Relaxed structures: Fm-3m BaO(100) on Pnma BaSi2O5(100)

7 cells of BaO(100) on 3 of BaSi2O5(100), with [01-3] along [01-1]; the film is strained by +2.3% and −3.4% in the plane and +0.7% along its normal. The learned potential PET-MAD placed the film on the substrate, for up to three pairs of terminations. DFT then relaxed up to 6 Å on each side of the interface, with the rest of the substrate held and the rest of the film rigid, and the same atoms of each slab alone.

The interface (67 Ba, 139 O and 36 Si atoms), relaxed in r2SCAN+rVV10:
242
Lattice="4.5807 7.658 0 -9.1613 7.658 0 0 0 51.2" pbc="T T F"
Ba -1.319 1.917 6.689
Ba -5.899 9.575 6.689
Ba -1.319 9.575 6.689
O -3.396 3.424 7.037
O 1.185 3.424 7.037
O -7.978 8.065 7.034
O -3.397 8.065 7.034
O 1.184 8.065 7.034
O -3.396 11.082 7.037
O -4.376 5.745 8.009
O 0.204 5.745 8.009
O -4.376 13.403 8.009
Si -3.928 4.213 8.292
Si 0.653 4.213 8.292
Si -8.508 7.277 8.291
Si -3.927 7.277 8.291
Si 0.653 7.277 8.291
Si -3.928 11.871 8.292
O -0.703 3.428 8.818
O -5.281 8.063 8.819
O -0.7 8.063 8.819
O 3.881 8.063 8.819
O -5.284 11.086 8.818
O -0.703 11.086 8.818
O -2.992 4.273 9.643
O 1.588 4.273 9.643
O -7.569 7.214 9.639
O -2.988 7.214 9.639
O 1.592 7.214 9.639
O -2.992 11.931 9.643
Si -1.661 3.472 10.143
Si -6.241 8.017 10.142
Si -1.66 8.017 10.142
Si 2.921 8.017 10.142
Si -6.242 11.13 10.143
Si -1.661 11.13 10.143
O -2.102 1.915 10.422
O -6.683 9.573 10.422
O -2.103 9.573 10.422
O -1.083 4.107 11.463
O -5.664 7.38 11.463
O -1.083 7.38 11.463
O 3.498 7.38 11.463
O -5.664 11.765 11.463
O -1.083 11.765 11.463
Ba -3.584 5.744 12.033
Ba 0.996 5.744 12.033
Ba -3.584 13.402 12.033
Ba -0.996 1.914 13.208
Ba -5.577 9.572 13.208
Ba -0.996 9.573 13.208
O -3.498 3.551 13.779
O 1.083 3.551 13.779
O -8.078 7.936 13.779
O -3.498 7.936 13.779
O 1.083 7.936 13.779
O -3.498 11.209 13.779
O -2.433 5.744 14.8
O 2.148 5.744 14.8
O -2.433 13.402 14.8
Si -2.912 4.201 15.094
Si 1.668 4.201 15.094
Si -7.493 7.286 15.094
Si -2.912 7.286 15.094
Si 1.669 7.286 15.094
Si -2.912 11.859 15.094
O -1.591 3.376 15.59
O -6.171 8.111 15.59
O -1.591 8.111 15.59
O 2.99 8.111 15.59
O -6.171 11.034 15.59
O -1.591 11.034 15.59
O -3.881 4.282 16.41
O 0.7 4.282 16.41
O -8.462 7.205 16.41
O -3.881 7.205 16.41
O 0.7 7.205 16.41
O -3.881 11.94 16.41
Si -0.622 3.457 16.907
Si -5.202 8.03 16.907
Si -0.622 8.03 16.907
Si 3.959 8.03 16.907
Si -5.202 11.115 16.907
Si -0.622 11.115 16.907
O -0.142 1.915 17.2
O -4.723 9.572 17.2
O -0.142 9.572 17.2
O -1.207 4.107 18.222
O -5.788 7.38 18.222
O -1.207 7.38 18.222
O 3.373 7.38 18.222
O -5.788 11.765 18.222
O -1.207 11.765 18.222
Ba -3.287 5.744 18.792
Ba 1.294 5.744 18.792
Ba -3.287 13.402 18.792
Ba -1.294 1.915 19.968
Ba -5.875 9.572 19.968
Ba -1.294 9.572 19.968
O -3.382 3.545 20.491
O 1.219 3.523 20.513
O 1.155 7.91 20.51
O -3.501 7.986 20.493
O -8.043 7.93 20.55
O -3.287 11.261 20.589
O -4.423 5.737 21.54
O 0.161 5.69 21.576
O -4.415 13.381 21.688
Si -3.914 4.198 21.827
Si -4.037 7.312 21.816
Si 0.568 7.264 21.825
Si 0.685 4.156 21.854
Si -8.611 7.306 21.884
Si -3.843 11.859 21.94
O -0.772 8.067 22.297
O -0.582 3.303 22.429
O -5.39 8.058 22.351
O 3.775 8.08 22.364
O -0.595 11.003 22.41
O -5.113 10.962 22.46
O 1.728 4.248 23.112
O -2.852 4.343 23.059
O -3.071 7.327 23.12
O 1.498 7.239 23.159
O -7.683 7.355 23.224
O -2.837 11.972 23.233
Si -1.631 3.438 23.684
Si -6.281 8.042 23.726
Si -1.691 8.036 23.656
Si 2.8 8.081 23.681
Si -6.14 11.086 23.726
Si -1.544 11.082 23.753
O -2.264 1.956 23.891
O -2.104 9.572 23.988
O -6.659 9.587 24.066
O -1.195 7.223 24.912
O -1.111 4.121 25.01
O -5.788 7.226 24.987
O 3.289 7.389 25.019
O -0.889 11.702 25.046
O -5.652 11.86 25.016
Ba -3.589 5.783 25.226
Ba 0.978 5.648 25.29
Ba -3.748 13.584 25.358
Ba 0.148 10.596 27.594
Ba 0.927 1.904 27.694
O 1.523 4.836 27.755
O -3.567 5.875 27.791
Ba 2.337 7.591 27.848
Ba -2.895 8.57 27.755
Ba -5.071 11.568 27.849
O -4.146 14.558 27.777
Ba -1.11 5.044 27.995
Ba -6.14 6.388 27.997
O -2.431 11.283 28.036
O -1.715 2.501 28.11
O -0.276 8.121 28.062
O -5.622 9.069 28.115
O 0.933 1.958 30.407
O -2.969 8.483 30.469
Ba 1.583 4.688 30.567
O -1.036 5.212 30.607
Ba -3.636 5.747 30.627
O -6.232 6.345 30.61
O 2.3 7.382 30.554
Ba -0.358 7.985 30.601
O 0.263 10.762 30.589
Ba -2.335 11.211 30.597
O -5.001 11.823 30.574
Ba -4.284 14.489 30.557
Ba -1.709 2.447 30.654
Ba -5.607 9.062 30.659
Ba 0.939 1.943 33.395
O -1.679 2.49 33.395
O 1.593 4.678 33.395
Ba -1.025 5.225 33.395
O -3.642 5.772 33.395
Ba -6.259 6.319 33.395
Ba 2.247 7.413 33.395
O -0.37 7.96 33.395
Ba -2.988 8.507 33.395
O -5.605 9.054 33.395
Ba 0.284 10.695 33.395
O -2.333 11.242 33.395
Ba -4.951 11.789 33.395
O -4.296 14.524 33.395
O 0.939 1.943 36.172
Ba -1.679 2.49 36.172
Ba 1.593 4.678 36.172
O -1.025 5.225 36.172
Ba -3.642 5.772 36.172
O -6.259 6.319 36.172
O 2.247 7.413 36.172
Ba -0.37 7.96 36.172
O -2.988 8.507 36.172
Ba -5.605 9.054 36.172
O 0.284 10.695 36.172
Ba -2.333 11.242 36.172
O -4.951 11.789 36.172
Ba -4.296 14.524 36.172
Ba 0.939 1.943 38.949
O -1.679 2.49 38.949
O 1.593 4.678 38.949
Ba -1.025 5.225 38.949
O -3.642 5.772 38.949
Ba -6.259 6.319 38.949
Ba 2.247 7.413 38.949
O -0.37 7.96 38.949
Ba -2.988 8.507 38.949
O -5.605 9.054 38.949
Ba 0.284 10.695 38.949
O -2.333 11.242 38.949
Ba -4.951 11.789 38.949
O -4.296 14.524 38.949
Ba -1.679 2.495 41.739
Ba 1.593 4.683 41.739
Ba -3.642 5.777 41.739
Ba -0.37 7.965 41.739
Ba -5.605 9.059 41.739
Ba -2.333 11.247 41.739
Ba -4.296 14.529 41.739
O 0.932 1.939 41.804
O -1.031 5.221 41.804
O -6.266 6.314 41.804
O 2.241 7.409 41.804
O -2.994 8.502 41.804
O 0.278 10.691 41.804
O -4.957 11.784 41.804
O -1.682 2.475 44.338
O 1.59 4.663 44.338
O -3.645 5.757 44.338
O -0.373 7.945 44.338
O -5.608 9.039 44.338
O -2.336 11.227 44.338
O -4.299 14.509 44.338
Ba 0.938 1.94 44.487
Ba -1.025 5.222 44.487
Ba -6.26 6.316 44.487
Ba 2.247 7.41 44.487
Ba -2.988 8.504 44.487
Ba 0.284 10.692 44.487
Ba -4.951 11.786 44.487

The strained slab of Fm-3m BaO(100) alone (49 Ba and 49 O atoms), relaxed in r2SCAN+rVV10:
98
Lattice="4.5807 7.658 0 -9.1613 7.658 0 0 0 30.24" pbc="T T F"
Ba 0.93 1.893 6.819
Ba -1.033 5.176 6.819
Ba -6.265 6.276 6.819
Ba 2.237 7.362 6.82
Ba -2.993 8.463 6.819
Ba 0.277 10.649 6.817
Ba -4.957 11.744 6.819
O -1.672 2.493 6.961
O 1.602 4.678 6.961
O -3.635 5.771 6.96
O -0.362 7.963 6.96
O -5.601 9.048 6.961
O -2.327 11.236 6.961
O -4.29 14.52 6.961
O 0.936 1.917 9.475
O -1.026 5.201 9.475
O -6.261 6.295 9.477
O 2.245 7.388 9.476
O -2.99 8.482 9.477
O 0.282 10.671 9.479
O -4.953 11.764 9.477
Ba -1.681 2.467 9.561
Ba 1.591 4.654 9.561
Ba -3.643 5.75 9.561
Ba -0.372 7.938 9.562
Ba -5.606 9.032 9.562
Ba -2.333 11.22 9.562
Ba -4.298 14.502 9.563
Ba 0.942 1.933 12.351
O -1.675 2.48 12.351
O 1.597 4.668 12.351
Ba -1.021 5.215 12.351
O -3.638 5.762 12.351
Ba -6.256 6.309 12.351
Ba 2.251 7.403 12.351
O -0.366 7.95 12.351
Ba -2.984 8.497 12.351
O -5.601 9.044 12.351
Ba 0.288 10.685 12.351
O -2.329 11.232 12.351
Ba -4.947 11.779 12.351
O -4.293 14.514 12.351
O 0.942 1.933 15.128
Ba -1.675 2.48 15.128
Ba 1.597 4.668 15.128
O -1.021 5.215 15.128
Ba -3.638 5.762 15.128
O -6.256 6.309 15.128
O 2.251 7.403 15.128
Ba -0.366 7.95 15.128
O -2.984 8.497 15.128
Ba -5.601 9.044 15.128
O 0.288 10.685 15.128
Ba -2.329 11.232 15.128
O -4.947 11.779 15.128
Ba -4.293 14.514 15.128
Ba 0.942 1.933 17.905
O -1.675 2.48 17.905
O 1.597 4.668 17.905
Ba -1.021 5.215 17.905
O -3.638 5.762 17.905
Ba -6.256 6.309 17.905
Ba 2.251 7.403 17.905
O -0.366 7.95 17.905
Ba -2.984 8.497 17.905
O -5.601 9.044 17.905
Ba 0.288 10.685 17.905
O -2.329 11.232 17.905
Ba -4.947 11.779 17.905
O -4.293 14.514 17.905
Ba -1.675 2.485 20.696
Ba 1.597 4.673 20.696
Ba -3.638 5.767 20.696
Ba -0.366 7.955 20.696
Ba -5.601 9.049 20.696
Ba -2.329 11.237 20.696
Ba -4.293 14.519 20.696
O 0.936 1.928 20.76
O -1.028 5.21 20.76
O -6.263 6.304 20.76
O 2.244 7.398 20.76
O -2.991 8.492 20.76
O 0.281 10.68 20.76
O -4.954 11.774 20.76
O -1.678 2.465 23.294
O 1.594 4.653 23.294
O -3.641 5.747 23.294
O -0.369 7.935 23.294
O -5.604 9.029 23.294
O -2.333 11.217 23.294
O -4.296 14.499 23.294
Ba 0.942 1.929 23.443
Ba -1.021 5.211 23.443
Ba -6.256 6.305 23.443
Ba 2.251 7.399 23.443
Ba -2.984 8.493 23.443
Ba 0.287 10.681 23.443
Ba -4.947 11.775 23.443
